Relaxed point defects in Y3In2Al3O12 (Ia-3d)

Each is one defect in a periodic cell, named by the atoms that it adds and removes. Nearby atoms may have rearranged, and its site needn't be the most stable one. Unless it was free, the lattice is the bulk crystal's, which may come from another functional.

One interstitial H atom (Al12HIn8O48Y12), relaxed in r2SCAN with the lattice free:
81
Lattice="6.2083 6.2072 -6.2126 6.2145 6.2409 6.2525 6.2369 -6.2295 6.2188" pbc="T T T"
In 6.218 6.187 -6.191
O 7.317 3.838 -3.495
In 9.301 3.127 -3.109
Y 7.753 6.213 -3.078
O 9.705 5.095 -2.36
O 5.804 5.491 -1.941
Y 6.208 3.094 -1.565
O 8.6 2.698 -1.121
O 3.811 3.479 -1.113
O 10.067 8.943 -1.125
O 8.195 6.625 -0.701
O 11.711 4.222 -0.362
Y 3.106 1.534 0.01
Al 9.321 1.554 0.026
Y 9.332 4.665 0.014
In 6.221 6.222 0.041
In 12.433 6.206 0.038
Al 9.332 7.78 0.022
O 5.521 1.946 0.369
O 6.977 4.224 0.386
O 11.682 10.452 0.444
O 1.991 -0.406 0.743
O 8.2 0.387 0.75
O 10.451 6.615 0.757
O 10.038 2.714 1.157
Al 6.321 3.026 1.493
Y 12.413 3.08 1.58
Al 12.411 9.33 1.605
H 4.707 4.539 1.764
O 5.819 -0.728 1.996
O 12.045 0.701 2.002
O 12.835 5.47 2.013
O 9.732 -1.152 2.402
O 3.509 1.156 2.407
O 8.913 5.084 2.411
O 5.05 3.884 2.471
O 7.318 2.389 2.769
O 11.293 8.594 2.765
Al 4.665 0.01 3.125
Y 7.778 -0.028 3.132
Al 10.883 -0.018 3.136
In 9.325 3.106 3.149
Al 7.751 6.202 3.147
Y 10.873 6.215 3.146
Al 13.995 6.209 3.131
In 9.305 9.321 3.147
In 15.477 3.088 3.163
O 7.356 -2.39 3.521
O 13.528 2.349 3.546
O 11.301 3.833 3.541
O 9.725 1.118 3.856
O 15.193 5.099 3.853
O 8.907 7.335 3.879
O 5.825 0.727 4.266
O 6.569 5.458 4.263
O 12.838 6.934 4.261
Al 6.236 -3.103 4.692
Y 6.241 3.088 4.744
Al 12.411 3.091 4.705
O 8.598 3.502 5.14
O 8.218 -0.392 5.527
O 10.45 5.83 5.521
O 16.68 6.644 5.562
O 6.952 -4.258 5.831
O 13.167 4.216 5.85
O 11.687 1.958 5.867
Al 9.295 -1.598 6.218
In 12.442 6.197 6.242
Y 9.342 1.558 6.257
Al 9.329 4.673 6.258
Y 15.554 4.669 6.276
O 6.934 2.001 6.65
O 10.483 -0.549 7.051
O 8.588 -2.747 7.371
O 14.841 2.71 7.367
O 10.065 3.522 7.385
Y 12.436 3.122 7.815
O 12.819 0.73 8.258
O 8.933 1.157 8.622
Y 10.882 0.196 9.487
O 11.3 2.433 9.793
